Relaxed structures from a DFT study of Zn on Ga's site at the inversion domain boundary of the type IDB* on (10-10) in GaN (P63mc)

They can include metastable forms and reference structures, such as a clean host or a free molecule. Learned potentials proposed many of the starting structures, and made any amorphous part.

A guest at one site (Ga143N144Zn, charge -1), relaxed in r2SCAN:
288
Lattice="9.551 0 0 0 10.3685 0 0 0 33.1744" pbc="T T T"
N 3.19 3.202 0.868
N 6.368 3.196 0.87
N 9.546 3.202 0.868
Ga 0 5.148 0.88
Ga 3.184 5.148 0.88
Ga 6.368 5.149 0.882
N 0 8.38 0.868
N 3.184 8.38 0.868
N 6.368 8.38 0.871
Ga 0.014 10.34 0.883
Ga 3.171 10.34 0.883
Ga 6.368 10.335 0.884
N 1.592 0.629 1.72
N 4.776 0.603 1.789
N 7.959 0.603 1.789
Ga 1.592 2.542 1.793
Ga 4.774 2.554 1.795
Ga 7.961 2.553 1.795
N 1.592 5.779 1.783
N 4.776 5.792 1.791
N 7.959 5.792 1.791
Ga 1.592 7.743 1.808
Ga 4.772 7.747 1.797
Ga 7.963 7.747 1.797
N 1.592 3.201 3.63
N 4.78 3.202 3.627
N 7.955 3.202 3.627
Ga 4.776 5.149 3.636
Ga 7.959 5.149 3.636
Ga 1.592 5.153 3.634
N 1.592 8.307 3.63
N 4.776 8.379 3.631
N 7.959 8.379 3.631
Zn 1.592 10.329 3.633
Ga 4.761 10.341 3.644
Ga 7.974 10.341 3.644
N 6.368 0.598 4.55
Ga 0 2.536 4.54
Ga 3.184 2.536 4.54
Ga 6.368 2.543 4.535
Ga 0.012 7.737 4.533
Ga 3.172 7.737 4.533
Ga 6.368 7.741 4.537
N 3.238 0.626 4.586
N 9.497 0.626 4.586
N 3.191 5.777 4.556
N 6.368 5.789 4.553
N 9.544 5.777 4.556
N 0 3.206 6.394
N 3.184 3.206 6.394
N 6.368 3.199 6.386
Ga -0.001 5.145 6.395
Ga 3.185 5.145 6.395
Ga 6.368 5.144 6.393
N 3.186 8.387 6.387
N 6.368 8.388 6.386
N 9.549 8.387 6.387
Ga 3.187 10.338 6.379
Ga 6.368 10.336 6.392
Ga 9.548 10.338 6.379
N 1.592 0.586 7.287
N 4.781 0.583 7.3
N 7.954 0.583 7.3
Ga 1.592 2.565 7.263
Ga 4.774 2.561 7.264
Ga 7.961 2.561 7.264
N 1.592 5.779 7.282
N 4.778 5.776 7.284
N 7.957 5.776 7.284
Ga 1.592 7.762 7.26
Ga 4.774 7.758 7.263
Ga 7.961 7.758 7.263
Ga 1.592 0.654 9.218
Ga 4.778 0.655 9.227
Ga 7.957 0.655 9.227
N 1.592 2.636 9.224
N 4.776 2.638 9.225
N 7.959 2.638 9.225
Ga 1.592 5.843 9.217
Ga 4.776 5.841 9.22
Ga 7.959 5.841 9.22
N 1.592 7.823 9.221
N 4.776 7.822 9.222
N 7.959 7.822 9.222
N 0.001 0.027 10.122
N 3.184 0.027 10.122
N 6.368 0.026 10.129
Ga 0.001 3.266 10.092
Ga 3.183 3.266 10.092
Ga 6.368 3.267 10.094
N 0.001 5.212 10.117
N 3.183 5.212 10.117
N 6.368 5.212 10.119
Ga 0 8.452 10.093
Ga 3.184 8.452 10.093
Ga 6.368 8.451 10.095
Ga 0 5.865 11.949
Ga 3.184 5.865 11.949
Ga 0.001 0.681 11.951
Ga 3.183 0.681 11.951
Ga 6.368 0.681 11.955
N 0 2.631 11.952
N 3.184 2.631 11.952
N 6.368 2.631 11.954
Ga 6.368 5.865 11.95
N 0 7.815 11.951
N 3.184 7.815 11.951
N 6.368 7.814 11.953
N 1.592 0.038 12.872
N 4.775 0.038 12.873
N 7.96 0.038 12.873
Ga 1.592 3.268 12.86
Ga 4.775 3.268 12.86
Ga 7.96 3.268 12.86
N 1.592 5.222 12.87
N 4.775 5.222 12.87
N 7.96 5.222 12.87
Ga 1.592 8.452 12.859
Ga 4.775 8.452 12.86
Ga 7.96 8.452 12.86
Ga 1.592 0.678 14.704
Ga 4.775 0.678 14.704
Ga 7.96 0.678 14.704
N 1.592 2.631 14.708
N 4.776 2.631 14.708
N 7.96 2.631 14.708
Ga 1.592 5.862 14.702
Ga 4.776 5.862 14.702
Ga 7.96 5.862 14.702
N 1.592 7.815 14.707
N 4.776 7.815 14.708
N 7.96 7.815 14.708
N 0.001 0.039 15.627
N 3.184 0.039 15.627
N 6.368 0.039 15.627
Ga 0 3.27 15.621
Ga 3.184 3.27 15.621
Ga 6.368 3.27 15.621
N 0 5.223 15.626
N 3.184 5.223 15.626
N 6.368 5.223 15.626
Ga 0 8.454 15.62
Ga 3.184 8.454 15.62
Ga 6.368 8.454 15.62
Ga 0 0.677 17.461
Ga 3.184 0.677 17.461
Ga 6.368 0.677 17.461
N 0 2.631 17.464
N 3.184 2.631 17.464
N 6.368 2.631 17.463
Ga 0 5.862 17.461
Ga 3.184 5.862 17.461
Ga 6.368 5.862 17.46
N 0 7.815 17.463
N 3.184 7.815 17.463
N 6.368 7.815 17.463
N 1.592 0.039 18.382
N 4.776 0.039 18.382
N 7.959 0.039 18.382
Ga 1.592 3.27 18.379
Ga 4.776 3.27 18.379
Ga 7.959 3.27 18.379
N 1.592 5.223 18.382
N 4.776 5.223 18.382
N 7.959 5.223 18.382
Ga 1.592 8.454 18.378
Ga 4.776 8.454 18.378
Ga 7.959 8.454 18.378
Ga 1.592 0.675 20.221
Ga 4.776 0.675 20.221
Ga 7.959 0.675 20.221
N 1.592 2.629 20.219
N 4.776 2.629 20.219
N 7.959 2.629 20.219
Ga 1.592 5.859 20.221
Ga 4.776 5.859 20.221
Ga 7.959 5.859 20.221
N 1.592 7.814 20.218
N 4.776 7.814 20.218
N 7.959 7.814 20.218
N 0 0.038 21.137
N 3.184 0.038 21.137
N 6.368 0.038 21.137
Ga 0 3.272 21.131
Ga 3.184 3.272 21.131
Ga 6.368 3.272 21.131
N 0 5.222 21.137
N 3.184 5.222 21.137
N 6.368 5.222 21.137
Ga 0 8.456 21.131
Ga 3.184 8.456 21.131
Ga 6.368 8.456 21.131
Ga 0 0.673 22.987
Ga 3.184 0.673 22.987
Ga 6.368 0.673 22.987
N 0 2.618 22.97
N 3.184 2.618 22.97
N 6.368 2.618 22.97
Ga 0 5.857 22.988
Ga 3.184 5.857 22.988
Ga 6.368 5.857 22.988
N 0 7.802 22.969
N 3.184 7.802 22.969
N 6.368 7.802 22.969
N 1.592 0.044 23.865
N 4.776 0.044 23.864
N 7.96 0.044 23.864
Ga 1.592 3.247 23.861
Ga 4.776 3.247 23.861
Ga 7.96 3.247 23.861
N 1.592 5.229 23.866
N 4.776 5.229 23.866
N 7.959 5.229 23.866
Ga 1.592 8.431 23.861
Ga 4.776 8.431 23.86
Ga 7.96 8.431 23.86
N 1.592 3.18 25.803
N 4.775 3.18 25.802
N 7.96 3.18 25.802
Ga 1.592 5.161 25.818
Ga 4.775 5.161 25.817
Ga 7.96 5.161 25.817
N 1.592 8.364 25.802
N 4.775 8.363 25.801
N 7.96 8.363 25.801
Ga 1.592 10.345 25.817
Ga 4.775 10.345 25.816
Ga 7.96 10.345 25.816
N 0 0.607 26.696
N 3.184 0.607 26.696
N 6.368 0.607 26.694
Ga 0 2.552 26.691
Ga 3.184 2.552 26.691
Ga 6.368 2.552 26.69
N 0 5.791 26.698
N 3.184 5.791 26.698
N 6.368 5.791 26.697
Ga 0 7.736 26.691
Ga 3.184 7.736 26.691
Ga 6.368 7.736 26.69
N 0 3.19 28.531
N 3.184 3.19 28.531
N 6.368 3.19 28.529
Ga 0 5.14 28.548
Ga 3.184 5.14 28.548
Ga 6.368 5.14 28.547
N 0 8.374 28.53
N 3.184 8.374 28.53
N 6.368 8.374 28.528
Ga 0 10.325 28.547
Ga 3.184 10.325 28.547
Ga 6.368 10.324 28.542
N 1.592 0.6 29.447
N 4.778 0.6 29.444
N 7.957 0.6 29.444
N 4.776 5.784 29.449
N 7.959 5.784 29.449
Ga 1.592 2.554 29.459
Ga 4.776 2.554 29.457
Ga 7.959 2.554 29.457
N 1.592 5.784 29.45
Ga 1.592 7.74 29.458
Ga 4.776 7.739 29.456
Ga 7.959 7.739 29.456
N 1.592 3.193 31.289
N 4.776 3.194 31.286
N 7.959 3.194 31.286
Ga 1.592 5.146 31.301
Ga 4.775 5.146 31.3
Ga 7.96 5.146 31.3
N 1.592 8.379 31.287
N 4.777 8.376 31.285
N 7.958 8.376 31.285
Ga 1.592 10.334 31.301
Ga 4.778 10.33 31.295
Ga 7.957 10.33 31.295
N 3.192 0.601 32.192
N 6.368 0.602 32.205
N 9.543 0.601 32.192
Ga -0.001 2.551 32.219
Ga 3.185 2.551 32.219
Ga 6.368 2.555 32.216
N -0.001 5.789 32.204
N 3.185 5.789 32.204
N 6.368 5.787 32.208
Ga 0 7.743 32.218
Ga 3.184 7.743 32.218
Ga 6.368 7.741 32.217

A guest at one site (Ga143N144Zn, charge -1), relaxed in r2SCAN:
288
Lattice="9.551 0 0 0 10.3685 0 0 0 33.1744" pbc="T T T"
N 3.238 3.223 0.84
N 9.497 3.223 0.84
N 6.367 3.195 0.876
Ga 0 5.136 0.878
Ga 3.183 5.136 0.878
Ga 6.367 5.143 0.882
N 3.19 8.374 0.869
N 6.367 8.386 0.872
N 9.544 8.374 0.869
Ga 0.012 10.338 0.885
Ga 3.171 10.338 0.885
Ga 6.367 10.342 0.88
N 1.592 0.533 1.795
N 4.776 0.605 1.793
N 7.959 0.605 1.793
Zn 1.592 2.553 1.793
Ga 4.761 2.566 1.781
Ga 7.973 2.566 1.781
N 1.592 5.795 1.794
N 4.779 5.796 1.797
N 7.955 5.796 1.797
Ga 1.592 7.746 1.791
Ga 4.776 7.742 1.79
Ga 7.959 7.742 1.79
N 4.775 3.197 3.636
N 7.958 3.197 3.636
Ga 1.592 5.137 3.632
Ga 4.773 5.149 3.63
Ga 7.961 5.149 3.63
N 1.592 8.373 3.642
N 4.776 8.386 3.633
N 7.958 8.386 3.633
Ga 1.592 10.338 3.618
Ga 4.771 10.343 3.629
Ga 7.963 10.343 3.629
N 1.591 3.222 3.705
Ga 0.013 2.56 4.535
Ga 3.17 2.56 4.535
Ga 6.367 2.555 4.534
Ga 0 7.736 4.538
Ga 3.183 7.736 4.538
Ga 6.367 7.738 4.535
N -0.001 0.603 4.557
N 3.184 0.603 4.557
N 6.367 0.604 4.555
N 3.189 5.793 4.557
N 6.367 5.788 4.555
N 9.545 5.793 4.557
N 3.192 3.202 6.405
N 6.367 3.202 6.391
N 9.542 3.202 6.405
Ga 3.184 5.143 6.389
Ga 6.367 5.146 6.392
Ga 9.55 5.143 6.389
N 3.184 8.389 6.391
N 6.367 8.387 6.387
N 9.55 8.389 6.391
Ga 0 10.335 6.39
Ga 3.183 10.335 6.39
Ga 6.367 10.332 6.392
N 1.591 0.591 7.284
N 4.776 0.587 7.287
N 7.958 0.587 7.287
Ga 1.591 2.574 7.265
Ga 4.777 2.57 7.271
Ga 7.957 2.57 7.271
N 1.591 5.774 7.281
N 4.776 5.775 7.284
N 7.958 5.775 7.284
Ga 1.591 7.755 7.263
Ga 4.775 7.755 7.265
Ga 7.959 7.755 7.265
Ga 1.592 0.655 9.22
Ga 4.776 0.653 9.223
Ga 7.958 0.653 9.223
N 1.592 2.635 9.225
N 4.777 2.633 9.229
N 7.957 2.633 9.229
Ga 1.592 5.837 9.218
Ga 4.776 5.838 9.22
Ga 7.959 5.838 9.22
N 1.592 7.819 9.221
N 4.775 7.82 9.223
N 7.959 7.82 9.223
N 0 0.025 10.118
N 3.183 0.025 10.118
N 6.367 0.024 10.12
Ga -0.001 3.263 10.095
Ga 3.184 3.263 10.095
Ga 6.367 3.263 10.099
N 0 5.209 10.117
N 3.183 5.209 10.117
N 6.367 5.209 10.118
Ga 0 8.448 10.094
Ga 3.183 8.448 10.094
Ga 6.367 8.448 10.095
Ga 0 5.862 11.95
Ga 3.183 5.862 11.95
Ga 0 0.678 11.951
Ga 3.183 0.678 11.951
Ga 6.367 0.678 11.952
N 0 2.628 11.952
N 3.183 2.628 11.952
N 6.367 2.628 11.955
Ga 6.367 5.862 11.951
N 0 7.812 11.951
N 3.183 7.812 11.951
N 6.367 7.812 11.952
N 1.592 0.035 12.87
N 4.775 0.035 12.87
N 7.959 0.035 12.87
Ga 1.592 3.265 12.861
Ga 4.775 3.265 12.862
Ga 7.959 3.265 12.862
N 1.592 5.22 12.869
N 4.775 5.22 12.869
N 7.959 5.22 12.869
Ga 1.592 8.449 12.861
Ga 4.775 8.449 12.861
Ga 7.959 8.449 12.861
Ga 1.592 0.676 14.703
Ga 4.775 0.676 14.704
Ga 7.959 0.676 14.704
N 1.592 2.629 14.707
N 4.775 2.629 14.708
N 7.959 2.629 14.708
Ga 1.592 5.86 14.703
Ga 4.775 5.86 14.703
Ga 7.959 5.86 14.703
N 1.592 7.813 14.706
N 4.775 7.813 14.707
N 7.959 7.813 14.707
N 0 0.037 15.625
N 3.183 0.037 15.625
N 6.367 0.037 15.625
Ga 0 3.268 15.622
Ga 3.183 3.268 15.622
Ga 6.367 3.268 15.622
N 0 5.221 15.625
N 3.183 5.221 15.625
N 6.367 5.221 15.625
Ga 0 8.452 15.621
Ga 3.183 8.452 15.621
Ga 6.367 8.452 15.621
Ga 0 0.676 17.462
Ga 3.183 0.676 17.462
Ga 6.367 0.676 17.462
N 0 2.629 17.462
N 3.183 2.629 17.462
N 6.367 2.629 17.462
Ga 0 5.86 17.461
Ga 3.183 5.86 17.461
Ga 6.367 5.86 17.461
N 0 7.814 17.462
N 3.184 7.814 17.462
N 6.367 7.814 17.462
N 1.592 0.037 18.38
N 4.775 0.037 18.38
N 7.959 0.037 18.38
Ga 1.592 3.268 18.379
Ga 4.775 3.268 18.379
Ga 7.959 3.268 18.379
N 1.592 5.222 18.38
N 4.775 5.222 18.38
N 7.959 5.222 18.38
Ga 1.592 8.453 18.379
Ga 4.775 8.453 18.379
Ga 7.959 8.453 18.379
Ga 1.592 0.673 20.222
Ga 4.775 0.673 20.222
Ga 7.959 0.673 20.222
N 1.592 2.628 20.217
N 4.775 2.628 20.217
N 7.959 2.628 20.217
Ga 1.592 5.858 20.222
Ga 4.775 5.858 20.222
Ga 7.959 5.858 20.222
N 1.592 7.812 20.217
N 4.775 7.812 20.217
N 7.959 7.812 20.217
N 0 0.037 21.136
N 3.184 0.037 21.136
N 6.367 0.037 21.136
Ga 0 3.271 21.131
Ga 3.183 3.271 21.131
Ga 6.367 3.271 21.131
N 0 5.221 21.136
N 3.184 5.221 21.136
N 6.367 5.221 21.136
Ga 0 8.455 21.132
Ga 3.184 8.455 21.132
Ga 6.367 8.455 21.132
Ga 0 0.672 22.988
Ga 3.183 0.672 22.988
Ga 6.367 0.672 22.988
N 0 2.617 22.967
N 3.183 2.617 22.967
N 6.367 2.618 22.967
Ga 0 5.857 22.988
Ga 3.183 5.857 22.988
Ga 6.367 5.857 22.988
N 0 7.802 22.968
N 3.183 7.802 22.968
N 6.367 7.802 22.968
N 1.592 0.044 23.865
N 4.775 0.044 23.864
N 7.959 0.044 23.864
Ga 1.592 3.247 23.861
Ga 4.775 3.247 23.86
Ga 7.96 3.247 23.86
N 1.592 5.228 23.864
N 4.775 5.228 23.863
N 7.959 5.228 23.863
Ga 1.592 8.431 23.862
Ga 4.775 8.431 23.862
Ga 7.959 8.431 23.862
N 1.592 3.179 25.799
N 4.774 3.179 25.798
N 7.96 3.179 25.798
Ga 1.592 5.16 25.818
Ga 4.775 5.16 25.817
Ga 7.959 5.16 25.817
N 1.592 8.364 25.802
N 4.775 8.363 25.801
N 7.959 8.363 25.801
Ga 1.592 10.345 25.818
Ga 4.775 10.345 25.818
Ga 7.96 10.345 25.818
N 0 0.607 26.697
N 3.184 0.607 26.697
N 6.367 0.607 26.695
Ga 0 2.553 26.691
Ga 3.183 2.553 26.691
Ga 6.367 2.552 26.687
N 0 5.792 26.696
N 3.184 5.792 26.696
N 6.367 5.792 26.695
Ga 0 7.736 26.693
Ga 3.184 7.736 26.693
Ga 6.367 7.736 26.691
N 0 3.192 28.526
N 3.183 3.192 28.526
N 6.367 3.192 28.519
Ga 0 5.141 28.549
Ga 3.184 5.141 28.549
Ga 6.367 5.141 28.547
N 0 8.376 28.53
N 3.183 8.376 28.53
N 6.367 8.376 28.528
Ga 0 10.327 28.55
Ga 3.183 10.327 28.55
Ga 6.367 10.326 28.548
N 1.592 0.603 29.449
N 4.776 0.601 29.447
N 7.958 0.601 29.447
N 1.592 5.787 29.448
N 4.776 5.787 29.449
N 7.958 5.787 29.449
Ga 1.592 2.558 29.461
Ga 4.778 2.557 29.453
Ga 7.957 2.557 29.453
Ga 1.592 7.741 29.46
Ga 4.776 7.741 29.458
Ga 7.959 7.741 29.458
N 1.592 3.196 31.285
N 4.781 3.195 31.273
N 7.954 3.195 31.273
Ga 1.592 5.146 31.302
Ga 4.773 5.144 31.301
Ga 7.961 5.144 31.301
N 1.592 8.385 31.288
N 4.777 8.383 31.286
N 7.957 8.382 31.286
Ga 1.592 10.34 31.304
Ga 4.774 10.337 31.302
Ga 7.961 10.337 31.302
N 3.186 0.606 32.207
N 6.367 0.608 32.208
N 9.549 0.606 32.207
Ga 3.186 2.566 32.228
Ga 6.367 2.566 32.216
Ga 9.548 2.566 32.228
N 0 5.795 32.202
N 3.183 5.795 32.202
N 6.367 5.789 32.21
Ga -0.001 7.742 32.214
Ga 3.184 7.742 32.214
Ga 6.367 7.742 32.215

A guest at one site (Ga143N144Zn, charge -1), relaxed in r2SCAN:
288
Lattice="9.551 0 0 0 10.3685 0 0 0 33.1744" pbc="T T T"
N 0 3.203 0.873
N 3.188 3.204 0.87
N 6.364 3.204 0.87
Ga 0 5.155 0.875
Ga 3.184 5.151 0.876
Ga 6.367 5.15 0.876
N 0 8.309 0.873
N 3.184 8.382 0.874
N 6.367 8.382 0.874
Zn 0 10.33 0.873
Ga 3.169 10.343 0.885
Ga 6.382 10.343 0.885
N 1.646 0.63 1.828
N 4.776 0.602 1.791
N 7.905 0.63 1.828
Ga 1.592 2.543 1.789
Ga 4.776 2.55 1.784
Ga 7.96 2.543 1.789
N 1.599 5.781 1.798
N 4.776 5.794 1.795
N 7.953 5.781 1.798
Ga 1.58 7.744 1.781
Ga 4.776 7.749 1.786
Ga 7.972 7.744 1.781
N 1.592 3.202 3.64
N 4.776 3.196 3.632
N 7.96 3.202 3.64
Ga 1.593 5.15 3.629
Ga 4.776 5.15 3.628
Ga 7.959 5.15 3.629
N 1.594 8.381 3.634
N 4.776 8.383 3.634
N 7.957 8.381 3.634
Ga 1.595 10.343 3.615
Ga 4.776 10.342 3.627
Ga 7.956 10.343 3.615
Ga 0 2.549 4.534
Ga 3.182 2.546 4.535
Ga 6.37 2.546 4.535
Ga 0 7.742 4.531
Ga 3.182 7.74 4.533
Ga 6.369 7.74 4.533
N 0 0.601 4.557
N 3.189 0.6 4.57
N 6.362 0.6 4.57
N 0 5.79 4.554
N 3.186 5.788 4.556
N 6.366 5.788 4.556
N 0 3.201 6.39
N 3.185 3.201 6.389
N 6.367 3.201 6.389
Ga 0 5.146 6.389
Ga 3.184 5.145 6.391
Ga 6.367 5.145 6.391
N 0 8.386 6.388
N 3.185 8.384 6.39
N 6.367 8.384 6.39
Ga 0 10.331 6.388
Ga 3.186 10.33 6.396
Ga 6.366 10.33 6.396
N 1.592 0.587 7.287
N 4.776 0.586 7.294
N 7.96 0.587 7.287
Ga 1.592 2.568 7.264
Ga 4.776 2.567 7.266
Ga 7.959 2.568 7.264
N 1.592 5.772 7.283
N 4.776 5.771 7.285
N 7.96 5.772 7.283
Ga 1.592 7.754 7.263
Ga 4.776 7.752 7.265
Ga 7.96 7.754 7.263
Ga 1.592 0.654 9.222
Ga 4.776 0.655 9.227
Ga 7.96 0.654 9.222
N 1.592 2.636 9.222
N 4.776 2.637 9.224
N 7.959 2.636 9.222
Ga 1.592 5.839 9.22
Ga 4.776 5.838 9.222
Ga 7.96 5.839 9.22
N 1.592 7.82 9.221
N 4.776 7.819 9.222
N 7.96 7.82 9.221
N 0 0.025 10.119
N 3.183 0.025 10.12
N 6.369 0.025 10.12
Ga 0 3.264 10.094
Ga 3.184 3.265 10.095
Ga 6.368 3.265 10.095
N 0 5.21 10.117
N 3.184 5.21 10.117
N 6.368 5.21 10.117
Ga 0 8.449 10.094
Ga 3.184 8.449 10.094
Ga 6.368 8.449 10.094
N 0 7.813 11.95
Ga 0 0.678 11.952
Ga 3.183 0.678 11.953
Ga 6.368 0.678 11.953
N 0 2.629 11.95
N 3.184 2.629 11.951
N 6.368 2.629 11.951
Ga 0 5.863 11.95
Ga 3.184 5.863 11.951
Ga 6.368 5.863 11.951
N 3.184 7.813 11.95
N 6.368 7.813 11.95
N 1.592 0.036 12.87
N 4.776 0.036 12.87
N 7.96 0.036 12.87
Ga 1.592 3.266 12.861
Ga 4.776 3.265 12.861
Ga 7.96 3.266 12.861
N 1.592 5.22 12.869
N 4.776 5.22 12.868
N 7.96 5.22 12.869
Ga 1.592 8.45 12.861
Ga 4.776 8.45 12.861
Ga 7.96 8.45 12.861
Ga 1.592 0.676 14.704
Ga 4.776 0.676 14.704
Ga 7.96 0.676 14.704
N 1.592 2.629 14.706
N 4.776 2.629 14.706
N 7.96 2.629 14.706
Ga 1.592 5.86 14.704
Ga 4.776 5.86 14.703
Ga 7.96 5.86 14.704
N 1.592 7.813 14.706
N 4.776 7.814 14.706
N 7.96 7.813 14.706
N 0 0.037 15.625
N 3.184 0.037 15.624
N 6.368 0.037 15.624
Ga 0 3.268 15.622
Ga 3.184 3.268 15.622
Ga 6.368 3.268 15.622
N 0 5.221 15.624
N 3.184 5.221 15.624
N 6.368 5.221 15.624
Ga 0 8.452 15.621
Ga 3.184 8.452 15.621
Ga 6.368 8.452 15.621
Ga 0 0.675 17.462
Ga 3.184 0.675 17.462
Ga 6.368 0.675 17.462
N 0 2.629 17.461
N 3.184 2.629 17.461
N 6.368 2.629 17.461
Ga 0 5.86 17.462
Ga 3.184 5.86 17.462
Ga 6.368 5.86 17.462
N 0 7.813 17.461
N 3.184 7.813 17.461
N 6.368 7.813 17.461
N 1.592 0.037 18.379
N 4.776 0.037 18.379
N 7.96 0.037 18.379
Ga 1.592 3.268 18.38
Ga 4.776 3.268 18.38
Ga 7.96 3.268 18.38
N 1.592 5.221 18.38
N 4.776 5.221 18.379
N 7.96 5.221 18.38
Ga 1.592 8.452 18.379
Ga 4.776 8.452 18.379
Ga 7.96 8.452 18.379
Ga 1.592 0.673 20.222
Ga 4.776 0.673 20.222
Ga 7.96 0.673 20.222
N 1.592 2.628 20.217
N 4.776 2.628 20.217
N 7.96 2.628 20.217
Ga 1.592 5.857 20.222
Ga 4.776 5.857 20.222
Ga 7.96 5.857 20.222
N 1.592 7.812 20.216
N 4.776 7.812 20.216
N 7.96 7.812 20.216
N 0 0.036 21.135
N 3.184 0.036 21.134
N 6.368 0.036 21.134
Ga 0 3.27 21.132
Ga 3.184 3.27 21.132
Ga 6.368 3.27 21.132
N 0 5.22 21.135
N 3.184 5.22 21.135
N 6.368 5.22 21.135
Ga 0 8.454 21.132
Ga 3.184 8.454 21.132
Ga 6.368 8.454 21.132
Ga 0 0.671 22.988
Ga 3.184 0.671 22.987
Ga 6.368 0.671 22.987
N 0 2.617 22.968
N 3.184 2.617 22.968
N 6.368 2.617 22.968
Ga 0 5.856 22.989
Ga 3.184 5.856 22.988
Ga 6.368 5.856 22.988
N 0 7.801 22.968
N 3.183 7.801 22.967
N 6.368 7.801 22.967
N 1.592 0.042 23.862
N 4.776 0.041 23.859
N 7.959 0.042 23.862
Ga 1.592 3.246 23.863
Ga 4.776 3.246 23.862
Ga 7.96 3.246 23.863
N 1.592 5.227 23.864
N 4.776 5.227 23.863
N 7.96 5.227 23.864
Ga 1.592 8.43 23.862
Ga 4.776 8.429 23.86
Ga 7.96 8.43 23.862
N 1.592 3.18 25.802
N 4.776 3.18 25.8
N 7.96 3.18 25.802
Ga 1.592 5.161 25.819
Ga 4.776 5.16 25.818
Ga 7.96 5.161 25.819
N 1.592 8.364 25.8
N 4.776 8.363 25.798
N 7.959 8.364 25.8
Ga 1.592 10.346 25.817
Ga 4.776 10.345 25.813
Ga 7.96 10.346 25.817
N 0 0.608 26.693
N 3.186 0.608 26.69
N 6.365 0.608 26.69
Ga 0 2.552 26.694
Ga 3.184 2.552 26.692
Ga 6.367 2.552 26.692
N 0 5.793 26.697
N 3.184 5.792 26.696
N 6.367 5.792 26.696
Ga 0 7.738 26.693
Ga 3.184 7.737 26.691
Ga 6.367 7.737 26.691
N 0 3.193 28.531
N 3.185 3.193 28.528
N 6.367 3.193 28.528
Ga 0 5.142 28.55
Ga 3.184 5.142 28.548
Ga 6.368 5.142 28.548
N 0 8.378 28.529
N 3.186 8.376 28.527
N 6.366 8.376 28.527
Ga 0 10.331 28.55
Ga 3.186 10.327 28.544
Ga 6.366 10.327 28.544
N 1.601 0.602 29.434
N 4.776 0.603 29.447
N 7.951 0.602 29.434
N 1.593 5.789 29.447
N 7.959 5.789 29.447
Ga 1.593 2.553 29.459
Ga 4.776 2.557 29.457
Ga 7.959 2.553 29.459
N 4.776 5.787 29.45
Ga 1.592 7.745 29.459
Ga 4.776 7.743 29.458
Ga 7.96 7.745 29.459
N 1.598 3.203 31.285
N 4.776 3.198 31.287
N 7.954 3.203 31.285
Ga 1.592 5.149 31.297
Ga 7.96 5.149 31.297
Ga 4.776 5.15 31.3
N 1.592 8.381 31.285
N 4.776 8.382 31.287
N 7.959 8.381 31.285
Ga 1.579 10.341 31.3
Ga 4.776 10.336 31.301
Ga 7.973 10.341 31.3
N 0 0.631 32.137
N 3.184 0.605 32.205
N 6.367 0.605 32.205
Ga 0 2.544 32.211
Ga 3.182 2.556 32.213
Ga 6.37 2.556 32.213
N 0 5.781 32.199
N 3.185 5.794 32.208
N 6.367 5.794 32.208
Ga 0 7.745 32.225
Ga 6.371 7.75 32.214
Ga 3.18 7.75 32.214
